Relaxed structures: Cmcm V2B3(010) on Fm-3m Cu(110)

6 cells of V2B3(010) on 6 of Cu(110), with [100] along [1-1-1]; the film is strained by +2.4% and −1.8% in the plane and −0.1% along its normal. The learned potential PET-MAD placed the film on the substrate, for up to three pairs of terminations. DFT then relaxed up to 6 Å on each side of the interface, with the rest of the substrate held and the rest of the film rigid, and the same atoms of each slab alone.

The interface (72 B, 60 Cu and 48 V atoms), relaxed in r2SCAN+rVV10:
180
Lattice="5.0479 3.5694 0 -5.0479 7.1388 0 0 0 43.2" pbc="T T F"
Cu -1.258 1.783 6.949
Cu 1.266 1.783 6.949
Cu -3.782 5.352 6.949
Cu -1.258 5.352 6.949
Cu 1.266 5.352 6.949
Cu -1.258 8.921 6.949
Cu -2.52 3.568 8.084
Cu 0.004 3.568 8.084
Cu 2.528 3.568 8.084
Cu -5.044 7.137 8.084
Cu -2.52 7.137 8.084
Cu 0.004 7.137 8.084
Cu -1.257 1.785 9.381
Cu 1.267 1.785 9.381
Cu -3.781 5.354 9.381
Cu -1.257 5.354 9.381
Cu 1.267 5.354 9.381
Cu -1.257 8.924 9.381
Cu 0.001 0 10.616
Cu -2.523 3.569 10.616
Cu 0.001 3.569 10.616
Cu 2.525 3.569 10.616
Cu -2.523 7.139 10.616
Cu 0.001 7.139 10.616
Cu -1.262 1.785 11.854
Cu 1.262 1.785 11.854
Cu -3.786 5.354 11.854
Cu -1.262 5.354 11.854
Cu 1.262 5.354 11.854
Cu -1.262 8.924 11.854
Cu 2.516 3.577 13.032
Cu 0.007 0.024 13.076
Cu 0.013 3.547 13.119
Cu -2.503 7.148 13.096
Cu 2.509 7.132 13.119
Cu -0.006 7.148 13.191
Cu 1.189 5.344 14.334
Cu -3.69 5.435 14.319
Cu -1.297 8.942 14.287
Cu -1.243 1.847 14.364
Cu -1.27 5.264 14.43
Cu 1.258 1.731 14.493
Cu 2.521 3.63 15.386
Cu 4.889 3.524 15.507
Cu -2.249 7.136 15.596
Cu 0.038 3.644 15.678
Cu 2.336 6.892 15.664
Cu 0.14 8.18 16.077
Cu -0.08 5.977 16.615
Cu -1.02 2.009 16.933
Cu -2.59 5.188 17.022
Cu -1.911 9.098 16.98
Cu 1.711 4.487 17.322
Cu -3.94 7.286 17.358
Cu -0.576 4.318 18.232
Cu 2.082 6.615 18.206
Cu 1.121 2.317 18.268
Cu 3.857 3.781 18.338
Cu -1.76 7.025 18.25
Cu 0.317 8.682 18.34
V -0.876 2.437 19.827
V 1.673 4.287 19.83
V -2.537 4.906 19.828
V 0.037 6.591 19.837
V -4.182 7.231 19.848
V -1.724 9.018 19.851
B -0.44 4.538 20.434
B 2.114 6.359 20.439
B -2.087 6.944 20.445
B 1.243 2.181 20.452
B 3.779 3.951 20.467
B 0.404 8.713 20.466
B 0.4 3.361 21.366
B 2.936 5.154 21.378
B -1.258 5.746 21.37
B 1.264 7.533 21.374
B -2.947 8.128 21.381
B -0.43 9.905 21.38
V -0.008 1.282 22.265
V 2.513 3.072 22.265
V -1.691 3.666 22.257
V 0.84 5.449 22.268
V -3.367 6.046 22.272
V -0.844 7.824 22.261
B 0.412 3.367 23.104
B 2.94 5.153 23.108
B -1.267 5.745 23.105
B 1.258 7.531 23.107
B -2.949 8.127 23.109
B -0.428 9.908 23.11
B 1.254 2.178 23.979
B 3.779 3.962 23.98
B -0.426 4.556 23.978
B 2.098 6.342 23.98
B -2.107 6.936 23.98
B 0.416 8.721 23.98
V -0.847 2.474 24.83
V 1.677 4.259 24.83
V -2.53 4.854 24.83
V -0.006 6.639 24.83
V -4.212 7.234 24.83
V -1.688 9.018 24.83
B 1.256 2.177 25.696
B 3.78 3.962 25.696
B -0.427 4.557 25.696
B 2.097 6.341 25.696
B -2.11 6.936 25.696
B 0.414 8.721 25.696
B 0.415 3.367 26.644
B 2.939 5.151 26.644
B -1.268 5.746 26.644
B 1.256 7.531 26.644
B -2.95 8.126 26.644
B -0.427 9.911 26.644
V -0.006 1.285 27.287
V 2.518 3.069 27.287
V -1.689 3.664 27.287
V 0.835 5.449 27.287
V -3.371 6.044 27.287
V -0.847 7.829 27.287
V 0.413 3.366 28.946
V 2.937 5.151 28.946
V -1.269 5.746 28.946
V 1.255 7.531 28.946
V -2.952 8.126 28.946
V -0.428 9.91 28.946
B -0.007 1.283 29.59
B 2.517 3.068 29.59
B -1.69 3.663 29.59
B 0.834 5.448 29.59
B -3.373 6.043 29.59
B -0.849 7.827 29.59
B -0.847 2.474 30.537
B 1.677 4.259 30.537
B -2.53 4.854 30.537
B -0.006 6.638 30.537
B -4.213 7.233 30.537
B -1.689 9.018 30.537
V 1.256 2.177 31.404
V 3.779 3.961 31.404
V -0.427 4.556 31.404
V 2.097 6.341 31.404
V -2.11 6.936 31.404
V 0.414 8.721 31.404
B -0.848 2.474 32.259
B 1.676 4.259 32.259
B -2.531 4.854 32.259
B -0.007 6.639 32.259
B -4.213 7.234 32.259
B -1.69 9.018 32.259
B -0.007 1.284 33.124
B 2.517 3.069 33.124
B -1.689 3.664 33.124
B 0.835 5.449 33.124
B -3.372 6.043 33.124
B -0.848 7.828 33.124
V 0.415 3.367 33.943
V 2.939 5.152 33.943
V -1.268 5.746 33.943
V 1.256 7.531 33.943
V -2.95 8.126 33.943
V -0.426 9.911 33.943
B -0.007 1.284 34.85
B 2.517 3.068 34.85
B -1.69 3.663 34.85
B 0.834 5.448 34.85
B -3.373 6.043 34.85
B -0.849 7.828 34.85
B -0.85 2.471 35.831
B 1.674 4.255 35.831
B -2.532 4.85 35.831
B -0.008 6.635 35.831
B -4.215 7.23 35.831
B -1.691 9.015 35.831
V 1.254 2.175 36.318
V 3.778 3.96 36.318
V -0.429 4.555 36.318
V 2.095 6.339 36.318
V -2.112 6.934 36.318
V 0.412 8.719 36.318

The strained slab of Cmcm V2B3(010) alone (72 B and 48 V atoms), relaxed in r2SCAN+rVV10:
120
Lattice="5.0479 3.5694 0 -5.0479 7.1388 0 0 0 30.24" pbc="T T F"
V -0.838 2.486 6.877
V 1.686 4.27 6.877
V -2.521 4.865 6.877
V 0.003 6.65 6.877
V -4.203 7.245 6.877
V -1.679 9.029 6.877
B 1.265 2.188 7.415
B 3.789 3.973 7.415
B -0.417 4.568 7.415
B 2.107 6.352 7.415
B -2.1 6.947 7.415
B 0.424 8.732 7.415
B 0.424 3.378 8.361
B 2.948 5.162 8.361
B -1.259 5.757 8.361
B 1.265 7.542 8.361
B -2.941 8.137 8.361
B -0.417 9.922 8.361
V 0.003 1.296 9.273
V 2.527 3.08 9.273
V -1.679 3.675 9.273
V 0.845 5.46 9.273
V -3.362 6.055 9.273
V -0.838 7.84 9.273
B 0.424 3.378 10.107
B 2.948 5.162 10.107
B -1.259 5.757 10.107
B 1.265 7.542 10.107
B -2.941 8.137 10.107
B -0.417 9.922 10.107
B 1.265 2.188 10.978
B 3.789 3.973 10.978
B -0.417 4.568 10.978
B 2.107 6.352 10.978
B -2.1 6.947 10.978
B 0.424 8.732 10.978
V -0.838 2.485 11.83
V 1.686 4.27 11.83
V -2.521 4.865 11.83
V 0.003 6.65 11.83
V -4.203 7.245 11.83
V -1.679 9.029 11.83
B 1.265 2.188 12.696
B 3.789 3.973 12.696
B -0.418 4.568 12.696
B 2.106 6.352 12.696
B -2.1 6.947 12.696
B 0.423 8.732 12.696
B 0.424 3.378 13.644
B 2.948 5.162 13.644
B -1.259 5.757 13.644
B 1.265 7.542 13.644
B -2.941 8.137 13.644
B -0.418 9.922 13.644
V 0.003 1.296 14.288
V 2.527 3.08 14.288
V -1.68 3.675 14.288
V 0.844 5.46 14.288
V -3.362 6.055 14.288
V -0.838 7.84 14.288
V 0.422 3.377 15.946
V 2.946 5.162 15.946
V -1.26 5.757 15.946
V 1.264 7.542 15.946
V -2.943 8.137 15.946
V -0.419 9.921 15.946
B 0.002 1.294 16.59
B 2.526 3.079 16.59
B -1.681 3.674 16.59
B 0.843 5.459 16.59
B -3.363 6.054 16.59
B -0.839 7.838 16.59
B -0.838 2.485 17.538
B 1.686 4.27 17.538
B -2.521 4.865 17.538
B 0.003 6.649 17.538
B -4.204 7.244 17.538
B -1.68 9.029 17.538
V 1.265 2.188 18.404
V 3.788 3.972 18.404
V -0.418 4.567 18.404
V 2.106 6.352 18.404
V -2.101 6.947 18.404
V 0.423 8.732 18.404
B -0.839 2.486 19.259
B 1.685 4.27 19.259
B -2.522 4.865 19.259
B 0.002 6.65 19.259
B -4.204 7.245 19.259
B -1.68 9.029 19.259
B 0.002 1.296 20.124
B 2.526 3.08 20.124
B -1.68 3.675 20.124
B 0.844 5.46 20.124
B -3.363 6.055 20.124
B -0.839 7.839 20.124
V 0.424 3.378 20.943
V 2.948 5.163 20.943
V -1.258 5.758 20.943
V 1.265 7.542 20.943
V -2.941 8.137 20.943
V -0.417 9.922 20.943
B 0.002 1.295 21.851
B 2.526 3.08 21.851
B -1.681 3.675 21.851
B 0.843 5.459 21.851
B -3.363 6.054 21.851
B -0.84 7.839 21.851
B -0.84 2.482 22.831
B 1.683 4.267 22.831
B -2.523 4.861 22.831
B 0.001 6.646 22.831
B -4.206 7.241 22.831
B -1.682 9.026 22.831
V 1.263 2.186 23.319
V 3.787 3.971 23.319
V -0.42 4.566 23.319
V 2.104 6.351 23.319
V -2.103 6.945 23.319
V 0.422 8.73 23.319
